Relaxed crystal structures

KTh2Sb4Te2 (I4/mmm), relaxed in r2SCAN+rVV10:
{"group": "I4/mmm", "cell": {"a": 4.396, "c": 30.039}, "sites": [["K", "2a", 0, 0, 0], ["Sb", "8g", 0, 0.5, 0.0961], ["Th", "4e", 0, 0, 0.3225], ["Te", "4e", 0, 0, 0.2109]]}

YSb2Te (P4/nmm), relaxed in r2SCAN+rVV10:
{"group": "P4/nmm", "origin": 2, "cell": {"a": 4.242, "c": 12.797}, "sites": [["Sb", "4f", 0.75, 0.25, 0.132], ["Y", "2c", 0.25, 0.25, 0.339], ["Te", "2c", 0.25, 0.25, 0.5905]]}

ThSbTe (P4/nmm), relaxed in PBE:
{"group": "P4/nmm", "origin": 2, "cell": {"a": 4.438, "c": 9.185}, "sites": [["Sb", "2a", 0.75, 0.25, 0], ["Th", "2c", 0.25, 0.25, 0.2661], ["Te", "2c", 0.25, 0.25, 0.6307]]}

ThSbTe (Immm), relaxed in r2SCAN+rVV10:
{"group": "Immm", "cell": {"a": 4.364, "b": 6.147, "c": 14.578}, "sites": [["Th", "4i", 0, 0, 0.1376], ["Te", "4j", 0.5, 0, 0.2959], ["Sb", "4h", 0, 0.2637, 0.5]]}

YThSb2Te2 (P4mm), relaxed in r2SCAN+rVV10:
{"group": "P4mm", "cell": {"a": 4.357, "c": 9.156}, "sites": [["Sb", "2c", 0.5, 0, 0], ["Th", "1a", 0, 0, 0.2699], ["Te", "1a", 0, 0, 0.6309], ["Y", "1b", 0.5, 0.5, 0.7329], ["Te", "1b", 0.5, 0.5, 0.3779]]}

BaTh2Sb4Te2 (I4/mmm), relaxed in r2SCAN+rVV10:
{"group": "I4/mmm", "cell": {"a": 4.465, "c": 29.18}, "sites": [["Ba", "2a", 0, 0, 0], ["Sb", "8g", 0, 0.5, 0.0944], ["Th", "4e", 0, 0, 0.324], ["Te", "4e", 0, 0, 0.2098]]}

Y2Sb2TeI (P4/nmm), relaxed in PBE:
{"group": "P4/nmm", "origin": 2, "cell": {"a": 4.338, "c": 19.9}, "sites": [["I", "2c", 0.25, 0.25, 0.086], ["Y", "2c", 0.25, 0.25, 0.8413], ["Sb", "4f", 0.75, 0.25, 0.2707], ["Y", "2c", 0.25, 0.25, 0.3965], ["Te", "2c", 0.25, 0.25, 0.5583]]}

NiSbTe (P3m1), relaxed in PBE:
{"group": "P3m1", "cell": {"a": 3.904, "c": 5.237}, "sites": [["Ni", "1a", 0, 0, 0], ["Sb", "1b", "1/3", "2/3", 0.2433], ["Te", "1c", "2/3", "1/3", 0.7647]]}

LuThSb2Te2 (P4mm), relaxed in r2SCAN+rVV10:
{"group": "P4mm", "cell": {"a": 4.336, "c": 9.067}, "sites": [["Sb", "2c", 0.5, 0, 0], ["Th", "1a", 0, 0, 0.2729], ["Te", "1a", 0, 0, 0.6366], ["Lu", "1b", 0.5, 0.5, 0.737], ["Te", "1b", 0.5, 0.5, 0.3858]]}
